Relaxed structures: amorphous Al64Ge27Y9 oxide

A learned potential made each cell by melting and quenching, and DFT then relaxed it at 0 K.

A cell of the glass, with its volume free (Al24Ge10O62Y4), relaxed in r2SCAN+rVV10:
100
Lattice="10.4585 0 0 0 10.4585 0 0 0 10.4585" pbc="T T T"
Al 8.682 4.303 0.035
O 5.868 6.275 0.137
Al 5.188 0.802 0.271
O 3.228 4.603 0.257
Ge 5.43 8.083 0.486
O 9.972 0.008 0.611
O 8.518 6.183 0.691
Al 2.744 6.253 0.77
O 4.857 2.499 0.917
Al 3.15 2.983 0.94
O 3.603 8.018 0.907
O 6.024 9.756 0.87
Y 0.257 2.124 0.999
Ge 2.648 9.619 0.967
O 7.125 4.161 1.139
Ge 9.986 7.092 1.055
O 3.782 0.353 1.422
O 9.739 4.037 1.564
O 1.037 6.29 1.576
Ge 6.98 5.906 1.674
O 6.3 7.553 2.08
Al 5.888 3.213 2.177
Al 9.843 9.907 2.243
O 2.005 2.901 2.301
O 1.431 9.555 2.318
O 9.613 8.123 2.4
O 6.807 1.789 2.634
O 3.24 6.079 2.554
O 10.032 1.141 2.928
O 5.889 5.092 3.035
O 8.202 10.021 3.078
Al 9.307 4.391 3.219
Y 6.121 9.412 3.227
O 8.142 5.778 3.291
O 4.341 3.345 3.404
Al 1.562 5.943 3.383
Ge 8.302 1.37 3.453
Ge 4.166 5.113 3.728
Al 2.06 8.969 3.874
Al 2.577 2.956 3.962
O 3.784 9.179 3.975
O 8.787 3.031 4.181
O 0.114 5.182 4.151
O 1.24 7.486 4.157
O 2.538 4.781 4.492
Al 6.705 5.878 4.621
Y 9.416 7.345 4.598
O 2.968 1.417 4.842
O 7.066 7.623 4.817
O 5.636 0.25 4.991
O 4.875 5.949 5.13
O 7.93 1.089 5.198
O 1.145 2.936 5.188
Al 3.952 10.451 5.187
O 1.509 9.881 5.355
Ge 1.425 1.319 5.892
O 7.479 4.948 5.875
Al 8.959 2.414 5.956
Al 0.692 4.528 6.037
O 10.139 1.016 6.183
O 8.765 8.801 6.212
Ge 6.586 0.98 6.349
O 9.978 6.182 6.457
Al 4.122 6.752 6.589
Al 7.069 8.21 6.579
O 9.659 3.793 6.732
O 5.279 8.038 6.747
O 5.391 2.182 6.842
O 2.511 7.435 6.777
Al 2.105 9.112 6.888
O 3.658 9.941 6.861
Al 9.666 9.994 7.051
Ge 8.543 5.251 7.29
O 7.866 1.997 7.373
O 6.62 9.971 7.381
O 1.768 4.787 7.487
O 1.89 1.233 7.554
O 7.415 6.793 7.753
O 0.583 9.079 7.789
O 4.466 5.717 7.989
Al 4.978 9.444 8.002
Y 0.685 6.706 8.263
Ge 5.725 2.942 8.429
O 9.193 0.03 8.677
O 3.947 3.128 8.687
O 6.679 4.402 8.669
Al 3.007 1.53 8.826
Al 3.074 4.861 8.8
Al 6.019 6.187 8.765
Al 8.219 1.476 9.034
O 9.298 5.196 8.954
O 4.331 0.341 9.171
O 5.394 8.152 9.175
O 6.484 1.665 9.544
O 2.337 6.43 9.522
Al 0.077 9.636 9.617
O 1.844 9.756 9.906
O 9.073 2.628 9.993
O 10.246 7.905 10.009
O 2.135 2.084 10.25

A cell of the glass, with its volume free (Al25Ge11O64Y3), relaxed in r2SCAN+rVV10:
103
Lattice="10.5981 0 0 0 10.5981 0 0 0 10.5981" pbc="T T T"
Al 6.522 2.057 0.082
O 8.847 9.726 0.379
Ge 3.744 3.47 0.478
O 6.988 6.016 0.585
Ge 4.034 8.139 0.634
Ge 2.134 0.838 0.846
O 5.313 2.907 1.093
O 2.414 7.678 1.218
O 6.679 0.904 1.441
O 2.767 4.198 1.72
Al 8.143 10.55 1.682
Y 0.866 5.775 1.79
O 1.166 1.861 1.987
Ge 8.068 5.853 1.957
O 9.449 6.971 2.023
O 5.118 8.049 1.977
O 2.742 10.316 2.043
O 8.763 4.251 2.061
O 9.128 1.284 2.334
Al 1.783 8.797 2.469
O 0.175 9.606 2.507
Al 5.47 1.649 2.619
Al 8.409 2.821 2.925
Al 0.111 0.736 3.038
O 7.982 9.407 3.017
O 3.731 1.937 3.094
Al 2.293 3.087 3.072
Al 9.61 8.354 3.194
O 0.928 4.24 3.393
O 7.191 6.014 3.415
O 0.995 7.415 3.402
O 5.243 0.041 3.539
O 6.663 2.728 3.478
Al 4.509 7.842 3.563
Al 3.399 0.198 3.745
O 3.085 8.932 3.849
O 3.545 6.479 4.048
O 1.594 0.809 4.195
Al 6.64 9.701 4.18
O 9.174 2.557 4.478
O 5.911 8.123 4.638
O 9.956 0.044 4.686
O 9.134 7.948 4.829
O 2.828 3.622 4.933
Al 6.609 6.499 4.932
Al 2.179 7.58 4.855
Al 6.147 3.519 4.988
Al 0.945 4.56 5.118
O 5.446 5.124 5.128
Al 8.699 1.037 5.287
O 9.795 5.146 5.265
O 7.197 0.224 5.415
Al 3.652 5.277 5.381
Ge 0.898 10.517 5.618
O 1.83 5.977 5.708
O 3.28 0.344 5.809
O 5.123 2.369 5.817
O 1.247 8.849 5.762
Al 9.29 3.494 6.007
O 7.527 3.811 6.037
Ge 9.374 6.711 5.977
Al 3.402 2.253 6.097
O 0.449 3.367 6.343
O 3.545 7.902 6.26
O 7.644 6.366 6.383
O 8.853 1.843 6.869
Ge 3.505 9.508 6.919
O 0.685 0.712 7.123
O 3.821 5.26 7.158
Y 6.492 1.419 7.378
O 10.353 6.956 7.374
Al 7.279 4.858 7.503
O 2.785 2.616 7.642
O 4.985 10.056 7.67
Y 2.222 6.598 7.87
Al 1.214 3.263 7.952
Al 9.783 0.833 8.093
O 6.152 3.535 8.151
O 8.895 4.666 8.26
O 2.42 8.995 8.3
O 8.1 0.102 8.419
Al 4.849 4.677 8.421
O 1.022 4.925 8.541
O 6.209 5.933 8.461
O 10.123 9.6 8.585
O 10.468 2.403 8.991
Al 10.084 6.188 8.993
O 8.476 7.366 9.29
Ge 1.01 9.107 9.363
Ge 8.444 9.21 9.384
Al 5.271 10.063 9.413
O 5.791 1.116 9.451
Ge 9.364 3.65 9.709
O 0.789 7.384 9.704
O 6.593 8.864 9.673
O 3.857 4.581 9.806
Ge 6.551 7.027 9.807
O 4.684 7.139 9.955
O 8.063 2.73 10.322
O 3.013 1.967 10.484
O 10.016 5.081 10.526
O 3.984 9.731 10.496
O 1.092 10.458 10.456

A cell of the glass, with its volume free (Al25Ge10O62Y3), relaxed in r2SCAN+rVV10:
100
Lattice="10.3982 0 0 0 10.3982 0 0 0 10.3982" pbc="T T T"
O 2.488 1.594 0
O 9.015 5.349 0.002
Al 5.587 0.189 0.204
O 10.348 0.691 0.242
Al 9.706 3.744 0.276
O 6.287 8.947 0.38
O 9.632 8.414 0.647
Al 8.666 0.844 0.651
Ge 6.658 3.178 0.749
O 8.398 2.629 0.766
O 6.409 6.326 0.804
Al 5.205 7.642 0.841
O 5.835 1.713 1.045
Al 2.505 7.641 1.02
O 1.8 9.353 1.206
Ge 2.692 0.515 1.322
Al 1.964 4.735 1.422
O 0.543 3.716 1.491
O 4.303 10.306 1.453
O 1.604 6.401 2.124
O 3.962 7.356 2.056
O 8.486 10.336 2.14
O 6.46 4.082 2.233
Al 9.158 8.662 2.331
O 2.964 3.824 2.527
Al 6.972 5.962 2.54
O 7.944 7.532 2.782
O 2.303 0.968 2.985
O 0.229 8.3 3.429
Y 4.904 0.801 3.5
Y 0.759 2.742 3.59
O 8.087 5.021 3.582
O 5.478 9.117 3.65
O 8.939 2.647 3.683
O 5.829 6.634 3.71
O 10.348 0.629 3.844
Al 8.564 0.782 3.769
O 6.884 1.512 3.846
Ge 1.053 6.661 3.842
Al 4.311 7.64 3.778
Al 1.265 9.868 3.843
Ge 7.165 3.32 3.888
O 2.813 8.881 3.915
O 0.252 5.089 4
Ge 3.679 4.152 4.097
Al 6.875 8.174 4.083
O 5.187 3.321 4.379
O 3.252 5.856 4.407
O 8.128 9.556 4.623
O 2.508 3.239 5.113
Ge 9.082 4.806 5.086
O 4.266 0.483 5.533
O 7.533 3.853 5.606
O 1.455 6.985 5.607
O 1.522 10.058 5.642
O 4.138 7.847 5.685
Ge 3.246 9.43 5.677
O 9.13 6.358 5.847
O 6.977 7.714 5.853
O 10.193 3.692 6.083
Al 8.285 8.886 6.238
Al 3.193 6.328 6.257
O 4.844 5.548 6.597
Al 0.051 7.008 6.699
O 9.954 8.686 6.809
Al 2.513 3.175 6.905
Ge 6.074 6.733 7.001
O 9.448 0.935 7.094
Al 0.486 10.228 7.061
O 6.244 1.402 7.195
Y 6.099 3.59 7.34
O 2.333 4.913 7.328
Al 4.576 0.838 7.4
O 3.336 9.77 7.435
O 1.296 1.973 7.51
O 3.999 2.537 7.528
Ge 9.842 2.711 7.501
O 7.595 9.596 7.636
Al 7.745 0.961 7.949
O 7.074 5.598 7.898
O 2.93 7.234 7.881
O 8.175 2.764 8.123
O 0.196 6.248 8.291
O 5.657 7.89 8.298
Al 4.027 8.638 8.589
O 0.993 10.078 8.745
Ge 1.96 6.047 8.78
O 4.901 10.346 9.026
O 0.086 3.033 9.248
Al 7.098 8.845 9.156
O 8.147 7.42 9.271
Al 1.087 1.475 9.359
O 7.576 0.385 9.736
O 6.413 4.124 9.738
Al 7.321 5.776 9.683
Al 9.759 6.947 9.884
O 1.194 7.462 10.066
O 2.462 5.181 10.211
O 3.79 7.954 10.181
Al 0.555 9.357 10.312

A cell of the glass, with its volume free (Al24Ge10O62Y4), relaxed in r2SCAN+rVV10:
100
Lattice="10.6608 0 0 0 10.6608 0 0 0 10.6608" pbc="T T T"
O 8.869 1.011 0.013
Ge 2.788 1.093 0.025
O 3.418 4.191 0.17
O 7.855 4.348 0.205
Al 4.585 5.623 0.345
Al 9.773 4.781 0.41
O 7.527 8.38 0.398
Al 5.731 0.674 0.544
O 1.478 2.158 0.571
Y 2.615 8.038 0.844
Al 1.981 3.854 1.121
O 4.099 0.938 1.168
O 0.786 5.128 1.204
O 9.845 2.991 1.307
O 5.922 5.558 1.502
O 3.611 6.256 1.824
O 6.569 0.05 1.892
O 9.153 5.684 1.925
Al 7.226 9.091 2.007
Al 7.498 4.999 2.052
O 0.861 7.756 2.326
O 5.67 8.39 2.443
O 2.863 3.661 2.585
O 2.895 9.357 2.579
Al 0.148 6.111 2.717
Ge 9.019 2.684 2.803
O 7.455 3.409 2.819
Al 5.394 6.726 2.792
O 8.279 8.697 3.341
O 9.109 1.051 3.44
Al 3.194 5.344 3.372
Y 4.728 10.205 3.421
O 7.031 6.14 3.563
Al 1.646 8.717 3.595
O 10.131 3.698 3.756
O 1.524 5.618 3.85
Al 3.253 2.783 4.023
O 4.284 6.66 4.145
Ge 8.257 7.187 4.238
O 9.96 6.737 4.334
O 4.429 1.591 4.463
O 1.66 2.286 4.594
O 6.511 0.124 4.74
O 3.858 4.258 4.674
O 1.231 10.103 4.731
Ge 8.225 0.484 4.87
O 1.703 7.851 5.182
O 4.042 9.121 5.29
Ge 10.648 3.336 5.359
Al 5.871 1.691 5.524
Ge 1.218 0.927 5.615
Al 1.489 6.022 5.584
O 7.676 1.979 5.748
Al 4.181 7.38 5.805
O 9.208 10.121 5.759
O 5.968 3.619 5.998
O 8.094 7.395 6.024
Y 10.28 8.421 6.094
O 9.201 4.067 6.228
Al 4.5 4.738 6.229
O 10.508 1.777 6.261
O 0.972 4.432 6.265
Al 2.577 9.354 6.319
O 3.088 5.994 6.372
O 2.674 0.631 6.628
O 5.486 6.334 6.554
Ge 7.588 3.583 6.722
O 5.337 1.163 7.237
O 0.686 6.727 7.217
Al 7.041 6.663 7.26
O 1.078 9.51 7.344
O 3.772 3.506 7.368
O 3.395 8.165 7.449
Al 3.706 1.747 7.515
O 7.705 5.12 7.797
O 7.866 0.018 8.148
Y 10.169 4.992 8.056
Ge 2.275 6.942 8.148
O 7.412 2.691 8.3
Al 6.461 0.937 8.609
O 7.183 7.667 8.723
O 2.505 5.413 8.915
Al 3.577 3.995 9.084
Al 0.974 9.585 9.11
O 0.189 0.683 9.185
O 3.299 1.995 9.222
Ge 9.157 0.056 9.261
O 9.786 9.017 9.376
O 5.337 4.644 9.458
O 1.601 7.909 9.506
O 10.348 3.622 9.667
Ge 6.794 3.655 9.701
O 5.74 10.195 9.781
O 9.556 6.209 9.853
Al 8.658 7.681 9.852
Al 6.032 8.405 9.922
O 6.11 2.007 10.127
O 4.671 7.361 10.347
O 2.237 10.146 10.311
Al 10.38 2.049 10.522

A cell of the glass, with its volume free (Al25Ge11O64Y3), relaxed in r2SCAN+rVV10:
103
Lattice="10.663 0 0 0 10.663 0 0 0 10.663" pbc="T T T"
Al 9.119 3.617 0.122
O 4.648 5.302 0.071
Al 2.126 10.547 0.358
O 0.284 10.069 0.462
O 9.336 1.849 0.555
O 8.645 8.678 0.552
O 7.494 4.262 0.766
O 4.638 7.834 1.025
Al 6.44 2.872 1.177
O 2.552 4.178 1.367
Al 3.013 8.389 1.572
Al 0.711 3.944 1.728
O 9.692 6.446 1.691
O 1.42 7.55 1.728
O 9.488 3.892 1.976
O 7.067 6.76 1.997
O 2.691 10.14 1.966
Al 8.25 5.335 2.116
Ge 8.102 8.214 2.116
O 7.358 1.844 2.266
O 5.102 3.155 2.251
Al 3.996 4.509 2.384
Ge 9.254 2.002 2.534
O 0.621 2.293 2.48
O 6.728 9.262 2.483
Al 5.469 7.58 2.708
O 9.115 0.229 2.776
Ge 0.222 7.094 2.954
Al 7.018 0.259 3.141
O 0.893 5.245 3.071
O 4.518 6.036 3.069
O 3.836 8.459 3.298
O 9.373 8.209 3.371
O 5.236 0.523 3.452
Al 3.591 10.369 3.539
O 3.041 1.406 3.79
Al 4.578 2.294 3.851
O 8.067 5.223 3.892
Al 1.398 1.828 3.973
O 3.601 3.929 4.033
O 9.192 2.542 4.218
O 6.382 7.524 4.383
O 1.014 7.832 4.353
Y 9.61 10.031 4.698
Ge 1.203 4.924 4.794
Al 4.137 5.523 4.794
Al 2.756 7.983 4.771
O 7.542 0.119 4.87
O 0.702 0.612 4.957
Al 8.985 4.075 4.959
O 1.442 3.177 5.197
Al 7.061 5.981 5.201
O 2.816 9.736 5.152
O 2.474 5.958 5.285
O 5.536 2.229 5.408
O 5.626 4.925 5.395
O 10.332 5.023 5.494
O 4.153 7.361 5.727
Al 6.335 0.694 6.01
Ge 5.702 8.157 5.97
O 7.845 4.437 6.267
Al 1.665 10.47 6.31
Al 6.25 3.568 6.402
O 5.637 9.8 6.48
O 0.116 9.552 6.608
O 9.829 2.395 6.695
O 9.254 7.007 6.717
O 6.718 6.962 6.753
Ge 0.846 2.811 6.86
O 1.911 1.459 7.201
O 7.185 1.811 7.188
Ge 10.203 8.161 7.503
O 1.073 4.173 7.843
O 2.585 9.967 7.918
Ge 8.688 2.11 8.002
O 5.899 4.13 8.036
O 4.657 1.386 8.216
Y 7.908 5.764 8.232
O 1.069 7.695 8.371
Al 2.896 1.067 8.707
O 9.399 0.71 8.785
O 4.138 7.516 8.796
Ge 2.678 8.412 8.765
O 9.226 8.69 8.874
Al 5.057 2.978 8.965
O 8.668 3.521 9.038
Al 0.495 4.995 9.244
O 3.354 3.245 9.371
O 9.759 6.003 9.436
O 6.554 10.018 9.646
Al 5.349 0.521 9.696
O 6.794 7.162 9.653
Al 7.657 8.728 9.734
O 1.409 1.207 9.899
O 1.91 5.843 9.879
O 3.68 0.337 10.225
Al 5.118 6.986 10.194
Ge 10.351 0.773 10.251
O 5.911 2.153 10.322
Ge 3.062 4.652 10.361
O 2.321 8.775 10.47
O 0.247 3.922 10.642
Y 10.659 7.788 10.58

A cell of the glass, with its volume free (Al24Ge10O62Y4), relaxed in r2SCAN+rVV10:
100
Lattice="10.3488 0 0 0 10.3488 0 0 0 10.3488" pbc="T T T"
Ge 4.778 1.824 0.032
Al 9.055 5.417 0.137
Ge 3.76 4.887 0.404
O 2.398 8.088 0.387
O 3.261 0.86 0.603
Al 1.447 1.349 0.638
O 7.947 9.792 0.62
O 9.834 1.743 0.793
O 4.509 3.379 0.938
Al 1.097 4.24 0.937
O 5.711 0.616 0.959
O 4.549 6.341 0.962
Ge 0.874 8.639 1.023
Al 6.357 6.387 1.056
O 8.244 6.708 1.051
O 2.391 5.341 1.476
O 9.711 4.309 1.609
O 1.755 2.771 1.839
O 1.021 10.229 1.823
Al 3.102 7.181 1.854
Al 4.404 0.175 2.149
Ge 9.095 2.695 2.106
O 6.833 4.904 2.096
Al 7.332 0.12 2.152
O 7.49 2.021 2.191
O 3.868 8.862 2.288
O 1.035 7.437 2.41
O 6.406 7.302 2.82
Al 10.264 0.285 3.142
O 4.061 1.617 3.07
O 5.927 9.942 3.198
O 8.7 9.906 3.204
Y 5.67 3.264 3.262
O 10.033 2.037 3.404
Al 2.695 2.684 3.408
Ge 7.351 5.956 3.461
O 3.736 6.801 3.489
Al 5.007 8.201 3.513
O 9.048 6.056 3.837
O 3.613 4.115 3.902
Ge 0.259 6.855 3.9
O 1.17 5.474 4.635
O 0.504 0.116 4.75
O 6.59 5.032 4.708
Al 3.126 5.647 4.662
O 1.889 2.226 4.886
O 6.668 2.379 4.857
O 0.192 8.137 5.017
Al 0.099 1.857 5.294
O 5.077 8.505 5.269
Y 6.328 0.145 5.364
Al 9.349 9.628 5.42
O 9.519 3.401 5.592
O 8.744 0.981 5.719
O 7.872 8.694 5.735
O 2.562 7.379 5.794
O 4.328 1.016 5.988
Al 10.312 4.881 5.98
O 4.409 5.753 6.01
Al 7.896 2.517 6.14
Al 2.531 1.242 6.318
Al 6.087 5.025 6.407
Ge 4.198 7.495 6.394
Al 1.277 8.437 6.536
O 9.624 6.37 6.679
O 0.791 1.612 6.984
Al 8.243 7.55 7.047
O 2.34 9.843 7.011
O 6.688 6.564 7.135
O 10.059 9.274 7.117
O 6.655 1.468 7.215
O 7.654 4.057 7.151
Al 4.876 2.054 7.325
O 0.93 4.72 7.501
O 3.094 2.479 7.565
O 5.338 3.82 7.597
Al 0.169 0.359 8.036
O 1.414 7.546 8.131
O 4.566 7.917 8.084
Al 2.081 3.635 8.331
Ge 0.271 6.275 8.401
O 7.594 8.602 8.463
O 9.068 1.247 8.617
Al 6.109 7.179 8.708
O 4.707 0.873 8.819
Ge 6.831 3.955 8.769
O 8.873 6.552 8.971
Y 7.075 0.417 9.105
Y 3.07 9.496 9.056
O 3.145 4.745 9.177
O 1.197 0.274 9.504
Al 9.657 2.545 9.571
O 8.547 3.91 9.64
O 6.309 5.486 9.592
O 1.074 3.01 9.736
O 6.412 2.534 9.754
O 0.45 5.53 10.091
Ge 8.214 8.173 10.249
O 10 8.427 10.219
O 6.318 7.857 10.347
